Relaxed point defects in Al2Te3 (P21/c)

Each is one defect in a periodic cell, named by the atoms that it adds and removes. Nearby atoms may have rearranged, and its site needn't be the most stable one. Unless it was free, the lattice is the bulk crystal's, which may come from another functional.

Na in place of one Al atom (Al31NaTe48, charge -2), loosely relaxed in r2SCAN+rVV10:
80
Lattice="14.4102 0 0.0385 7.2051 -12.8949 0.0192 7.2248 0 -14.2924" pbc="T T T"
Al 24.747 -11.972 -12.823
Te 18.704 -9.641 -12.812
Te 15.106 -7.688 -12.785
Te 25.916 -9.559 -12.742
Te 22.332 -7.733 -12.745
Te 11.382 -1.079 -12.463
Te 14.941 -11.958 -12.407
Te 18.602 -5.396 -12.357
Te 15.001 -3.366 -12.353
Te 22.135 -12.076 -12.322
Te 11.379 -5.423 -12.317
Te 22.303 -3.449 -12.341
Te 18.74 -1.269 -12.336
Al 17.511 -11.746 -11.736
Al 21.084 -9.759 -11.554
Al 13.943 -5.595 -11.638
Al 21.149 -5.633 -11.629
Al 13.852 -9.688 -11.546
Al 17.474 -7.664 -11.528
Al 10.238 -7.684 -11.431
Al 11.415 -1.178 -9.904
Al 7.813 -3.253 -9.832
Al 14.996 -3.21 -9.797
Al 18.55 -1.094 -9.798
Al 14.924 -12.031 -9.715
Al 18.502 -5.271 -9.679
Al 22.309 -12.002 -9.641
Al 11.324 -5.261 -9.646
Te 17.502 -11.798 -9.067
Te 13.887 -9.789 -9.005
Te 21.072 -9.814 -9.015
Te 17.394 -7.488 -8.986
Te 13.886 -5.496 -8.964
Te 21.061 -5.513 -8.957
Te 24.749 -11.825 -8.858
Te 10.171 -7.436 -8.893
Te 17.367 -3.167 -8.572
Te 10.186 -3.131 -8.575
Te 6.559 -1.249 -8.644
Te 13.755 -1.19 -8.613
Te 18.748 -9.59 -5.853
Te 14.989 -11.674 -5.712
Te 11.384 -9.719 -5.666
Te 22.236 -11.715 -5.53
Te 7.773 -7.354 -5.31
Te 14.973 -7.408 -5.337
Te 11.456 -5.388 -5.292
Te 18.622 -5.266 -5.326
Te 7.777 -3.059 -5.256
Te 15.006 -3.07 -5.174
Te 4.093 -1.095 -5.192
Te 11.271 -0.909 -4.896
Al 17.6 -7.565 -4.754
Al 10.308 -7.584 -4.601
Al 6.688 -0.811 -4.581
Al 13.799 -9.706 -4.539
Al 20.966 -9.621 -4.498
Al 10.192 -11.71 -4.356
Al 13.801 -0.905 -4.402
Na 17.156 -10.961 -3.77
Al 18.601 -5.244 -2.787
Al 7.706 -7.334 -2.651
Al 14.929 -7.327 -2.685
Al 11.388 -5.251 -2.745
Al 7.812 -3.203 -2.717
Al 15.012 -3.218 -2.64
Al 4.123 -1.182 -2.54
Al 11.34 -1.157 -2.324
Te 13.859 -9.551 -1.968
Te 6.581 -9.532 -1.961
Te 17.491 -7.536 -2.017
Te 10.263 -7.539 -1.925
Te 6.69 -0.944 -1.868
Te 10.226 -11.869 -1.793
Te 13.938 -0.999 -1.699
Te 13.761 -5.268 -1.484
Te 6.542 -5.227 -1.538
Te 2.985 -3.318 -1.454
Te 10.14 -3.35 -1.4
Te 17.455 -12.032 -1.149

Na in place of one Al atom (Al31NaTe48), relaxed in r2SCAN+rVV10:
80
Lattice="14.4102 0 0.0385 7.2051 -12.8949 0.0192 7.2248 0 -14.2924" pbc="T T T"
Te 18.795 -9.296 -12.935
Te 25.838 -9.616 -12.788
Te 15.127 -7.559 -12.784
Te 22.352 -7.561 -12.694
Te 14.688 -11.984 -12.584
Na 17.723 -11.99 -12.484
Te 22.086 -11.812 -12.359
Te 18.332 -1.187 -12.441
Te 11.311 -5.497 -12.283
Te 18.572 -5.192 -12.254
Te 22.314 -3.22 -12.291
Te 14.655 -3.017 -12.267
Te 12.025 -1.943 -12.284
Al 24.687 -11.744 -11.741
Al 13.861 -9.705 -11.664
Al 13.849 -5.59 -11.619
Al 21.179 -5.449 -11.615
Al 20.961 -9.509 -11.532
Al 17.521 -7.575 -11.513
Al 10.241 -7.754 -11.406
Al 15.033 -12.005 -9.992
Al 18.581 -1.169 -9.894
Al 7.813 -3.152 -9.767
Al 11.463 -1.318 -9.775
Al 22.134 -11.88 -9.69
Al 11.257 -5.332 -9.602
Al 18.542 -5.253 -9.598
Al 14.961 -3.129 -9.589
Te 17.559 -11.951 -9.3
Te 24.728 -11.761 -9.061
Te 13.994 -9.791 -9.116
Te 21.064 -9.675 -8.971
Te 13.875 -5.452 -8.958
Te 10.238 -7.561 -8.857
Te 17.416 -7.455 -8.949
Te 21.11 -5.436 -8.934
Te 6.543 -1.105 -8.714
Te 10.165 -3.22 -8.472
Te 17.38 -3.12 -8.528
Te 13.776 -1.088 -8.485
Te 15.103 -11.678 -5.665
Te 11.467 -9.764 -5.676
Te 18.652 -9.769 -5.674
Te 22.297 -11.667 -5.559
Te 7.741 -7.401 -5.302
Te 14.95 -7.401 -5.284
Te 11.434 -5.428 -5.308
Te 18.629 -5.431 -5.302
Te 7.75 -3.102 -5.27
Te 14.991 -3.096 -5.203
Te 4.125 -1.081 -5.213
Te 11.334 -1.104 -5.166
Al 10.304 -7.634 -4.615
Al 17.509 -7.641 -4.596
Al 6.702 -0.863 -4.566
Al 13.9 -0.88 -4.483
Al 13.85 -9.681 -4.446
Al 21.006 -9.653 -4.402
Al 10.246 -11.7 -4.339
Al 17.429 -11.716 -4.337
Al 11.381 -5.284 -2.759
Al 18.578 -5.276 -2.754
Al 7.772 -3.217 -2.727
Al 14.974 -3.23 -2.656
Al 7.703 -7.323 -2.624
Al 14.902 -7.339 -2.605
Al 4.106 -1.186 -2.544
Al 11.302 -1.181 -2.495
Te 13.838 -9.569 -1.901
Te 6.601 -9.527 -1.893
Te 10.261 -7.555 -1.945
Te 17.466 -7.545 -1.918
Te 6.676 -0.939 -1.877
Te 10.204 -11.877 -1.783
Te 17.392 -11.868 -1.78
Te 13.866 -0.966 -1.806
Te 6.521 -5.217 -1.508
Te 13.729 -5.248 -1.461
Te 2.949 -3.314 -1.473
Te 10.126 -3.325 -1.464

Na in place of one Al atom (Al31NaTe48, charge -1, atomic moments summing to 0.5 μB), loosely relaxed in r2SCAN+rVV10:
80
Lattice="14.4102 0 0.0385 7.2051 -12.8949 0.0192 7.2248 0 -14.2924" pbc="T T T"
Te 18.826 -9.298 -12.934
Te 25.871 -9.622 -12.756
Te 15.126 -7.642 -12.739
Te 22.379 -7.574 -12.697
Te 14.75 -12.016 -12.478
Te 22.113 -11.86 -12.375
Te 11.839 -1.743 -12.375
Te 18.425 -1.153 -12.426
Te 11.371 -5.465 -12.284
Te 14.917 -3.263 -12.295
Te 22.301 -3.266 -12.283
Na 17.745 -11.916 -12.246
Te 18.575 -5.21 -12.246
Al 24.702 -11.748 -11.721
Al 13.873 -9.75 -11.596
Al 21.009 -9.548 -11.556
Al 13.922 -5.599 -11.606
Al 21.168 -5.483 -11.612
Al 17.533 -7.59 -11.507
Al 10.281 -7.709 -11.425
Al 15.061 -12.013 -9.877
Al 11.425 -1.281 -9.891
Al 18.602 -1.188 -9.873
Al 7.835 -3.186 -9.761
Al 22.13 -11.948 -9.705
Al 15.013 -3.186 -9.7
Al 11.306 -5.31 -9.609
Al 18.547 -5.249 -9.588
Te 17.545 -11.963 -9.083
Te 24.719 -11.79 -9.044
Te 13.946 -9.816 -9.044
Te 21.09 -9.716 -8.995
Te 10.25 -7.535 -8.876
Te 17.442 -7.466 -8.942
Te 13.897 -5.473 -8.935
Te 21.115 -5.463 -8.929
Te 6.552 -1.154 -8.672
Te 13.774 -1.161 -8.57
Te 10.193 -3.204 -8.498
Te 17.393 -3.13 -8.504
Te 11.458 -9.749 -5.661
Te 18.653 -9.744 -5.675
Te 15.087 -11.673 -5.639
Te 22.296 -11.662 -5.572
Te 7.743 -7.39 -5.301
Te 14.954 -7.39 -5.27
Te 11.426 -5.41 -5.299
Te 18.626 -5.408 -5.278
Te 7.762 -3.082 -5.228
Te 14.991 -3.088 -5.2
Te 4.128 -1.074 -5.177
Te 11.336 -1.087 -5.18
Al 10.303 -7.618 -4.601
Al 17.515 -7.623 -4.577
Al 6.7 -0.852 -4.515
Al 13.9 -0.869 -4.492
Al 13.843 -9.666 -4.431
Al 21.011 -9.647 -4.408
Al 10.236 -11.689 -4.321
Al 17.432 -11.702 -4.347
Al 11.379 -5.263 -2.75
Al 18.581 -5.253 -2.729
Al 7.776 -3.202 -2.682
Al 14.979 -3.211 -2.652
Al 7.697 -7.309 -2.622
Al 14.905 -7.318 -2.59
Al 4.102 -1.158 -2.501
Al 11.31 -1.166 -2.509
Te 6.605 -9.521 -1.898
Te 13.836 -9.544 -1.887
Te 10.253 -7.531 -1.929
Te 17.467 -7.528 -1.9
Te 17.405 -11.851 -1.79
Te 10.196 -11.845 -1.766
Te 6.673 -0.928 -1.83
Te 13.872 -0.939 -1.812
Te 6.526 -5.216 -1.481
Te 13.728 -5.228 -1.451
Te 2.941 -3.297 -1.452
Te 10.145 -3.299 -1.445

Na in place of one Al atom (Al31NaTe48, charge +2), loosely relaxed in r2SCAN+rVV10:
80
Lattice="14.4102 0 0.0385 7.2051 -12.8949 0.0192 7.2248 0 -14.2924" pbc="T T T"
Na 17.641 -12.099 -13.214
Te 18.819 -9.349 -12.95
Te 25.871 -9.436 -12.767
Te 15.118 -7.678 -12.702
Te 22.339 -7.571 -12.704
Te 22.233 -11.888 -12.359
Te 12.2 -1.859 -12.39
Te 19.033 -0.681 -12.403
Te 18.529 -5.239 -12.269
Te 22.271 -3.257 -12.261
Te 14.717 -3.126 -12.283
Te 14.377 -12.25 -12.163
Te 11.304 -5.38 -12.236
Al 24.728 -11.477 -11.641
Al 20.997 -9.562 -11.562
Al 13.824 -5.66 -11.573
Al 21.12 -5.491 -11.608
Al 13.744 -9.645 -11.461
Al 17.558 -7.64 -11.476
Al 10.19 -7.606 -11.365
Te 17.468 -11.908 -10
Al 11.463 -1.336 -9.927
Al 18.695 -1.051 -9.75
Al 22.123 -11.909 -9.678
Al 7.828 -3.221 -9.741
Al 18.538 -5.265 -9.615
Al 14.916 -3.124 -9.6
Al 14.904 -12.048 -9.522
Al 11.286 -5.274 -9.549
Te 24.72 -11.699 -8.991
Te 21.024 -9.714 -9
Te 13.937 -9.754 -8.915
Te 17.424 -7.456 -8.916
Te 13.894 -5.457 -8.91
Te 21.096 -5.482 -8.921
Te 10.216 -7.488 -8.818
Te 17.383 -3.061 -8.648
Te 10.182 -3.128 -8.47
Te 13.705 -1.08 -8.505
Te 6.554 -1.253 -8.45
Te 18.649 -9.785 -5.667
Te 11.465 -9.739 -5.675
Te 15.124 -11.699 -5.612
Te 22.258 -11.672 -5.603
Te 7.728 -7.4 -5.273
Te 14.939 -7.405 -5.282
Te 11.416 -5.416 -5.272
Te 18.621 -5.429 -5.304
Te 7.778 -3.151 -5.205
Te 15.004 -3.101 -5.224
Te 4.142 -1.125 -5.246
Te 11.32 -1.11 -5.135
Al 10.287 -7.625 -4.582
Al 17.501 -7.644 -4.609
Al 10.236 -11.731 -4.466
Al 6.715 -0.905 -4.549
Al 13.898 -0.893 -4.501
Al 13.843 -9.68 -4.438
Al 21.004 -9.658 -4.393
Al 17.456 -11.711 -4.289
Al 18.578 -5.296 -2.752
Al 11.365 -5.28 -2.72
Al 14.977 -3.254 -2.676
Al 7.77 -3.236 -2.657
Al 14.892 -7.352 -2.603
Al 7.699 -7.342 -2.595
Al 4.097 -1.232 -2.582
Al 11.291 -1.184 -2.468
Te 10.145 -11.909 -1.911
Te 6.608 -9.563 -1.88
Te 13.825 -9.584 -1.896
Te 10.255 -7.559 -1.911
Te 17.458 -7.562 -1.93
Te 6.65 -0.944 -1.867
Te 13.87 -0.985 -1.822
Te 17.395 -11.866 -1.731
Te 13.731 -5.253 -1.461
Te 6.507 -5.248 -1.469
Te 2.94 -3.331 -1.477
Te 10.132 -3.309 -1.396

Na in place of one Al atom (Al31NaTe48, charge +1, atomic moments summing to 0.6 μB), relaxed in r2SCAN+rVV10:
80
Lattice="14.4102 0 0.0385 7.2051 -12.8949 0.0192 7.2248 0 -14.2924" pbc="T T T"
Te 18.802 -9.306 -12.955
Te 25.847 -9.626 -12.8
Te 15.134 -7.55 -12.793
Te 22.355 -7.558 -12.698
Te 14.685 -11.987 -12.585
Na 17.722 -12.004 -12.494
Te 22.084 -11.824 -12.356
Te 18.337 -1.19 -12.435
Te 11.309 -5.492 -12.279
Te 18.57 -5.189 -12.253
Te 22.319 -3.223 -12.283
Te 14.653 -3.011 -12.261
Te 12.021 -1.949 -12.279
Al 24.689 -11.748 -11.741
Al 13.873 -9.696 -11.69
Al 20.971 -9.513 -11.554
Al 13.85 -5.584 -11.621
Al 21.177 -5.447 -11.614
Al 17.531 -7.577 -11.542
Al 10.252 -7.763 -11.43
Al 15.025 -12.01 -9.996
Al 18.573 -1.173 -9.887
Al 7.804 -3.153 -9.761
Al 11.455 -1.322 -9.771
Al 22.124 -11.894 -9.688
Al 11.241 -5.334 -9.6
Al 18.527 -5.252 -9.599
Al 14.948 -3.131 -9.583
Te 17.565 -11.935 -9.305
Te 24.722 -11.75 -9.058
Te 14.004 -9.759 -9.123
Te 21.08 -9.643 -8.976
Te 17.44 -7.501 -8.964
Te 13.869 -5.467 -8.954
Te 10.243 -7.602 -8.867
Te 21.101 -5.447 -8.929
Te 6.539 -1.098 -8.703
Te 10.155 -3.224 -8.459
Te 17.368 -3.127 -8.516
Te 13.767 -1.088 -8.471
Te 15.104 -11.679 -5.663
Te 11.473 -9.759 -5.673
Te 18.658 -9.765 -5.681
Te 22.299 -11.667 -5.564
Te 7.741 -7.391 -5.3
Te 14.951 -7.396 -5.274
Te 11.439 -5.416 -5.304
Te 18.63 -5.422 -5.297
Te 7.749 -3.11 -5.263
Te 14.992 -3.1 -5.2
Te 4.126 -1.086 -5.212
Te 11.333 -1.106 -5.164
Al 10.306 -7.627 -4.616
Al 17.516 -7.638 -4.595
Al 6.704 -0.865 -4.563
Al 13.901 -0.879 -4.484
Al 13.854 -9.682 -4.447
Al 21.013 -9.651 -4.41
Al 10.25 -11.7 -4.348
Al 17.436 -11.713 -4.347
Al 11.375 -5.277 -2.751
Al 18.571 -5.27 -2.746
Al 7.766 -3.216 -2.717
Al 7.697 -7.319 -2.621
Al 14.901 -7.333 -2.595
Al 14.969 -3.228 -2.65
Al 4.104 -1.187 -2.544
Al 11.296 -1.179 -2.494
Te 13.852 -9.583 -1.891
Te 6.604 -9.537 -1.896
Te 10.259 -7.557 -1.947
Te 17.469 -7.551 -1.917
Te 6.677 -0.931 -1.874
Te 10.208 -11.866 -1.788
Te 17.398 -11.848 -1.785
Te 13.863 -0.956 -1.807
Te 6.514 -5.216 -1.499
Te 13.723 -5.246 -1.452
Te 2.944 -3.307 -1.466
Te 10.121 -3.318 -1.454
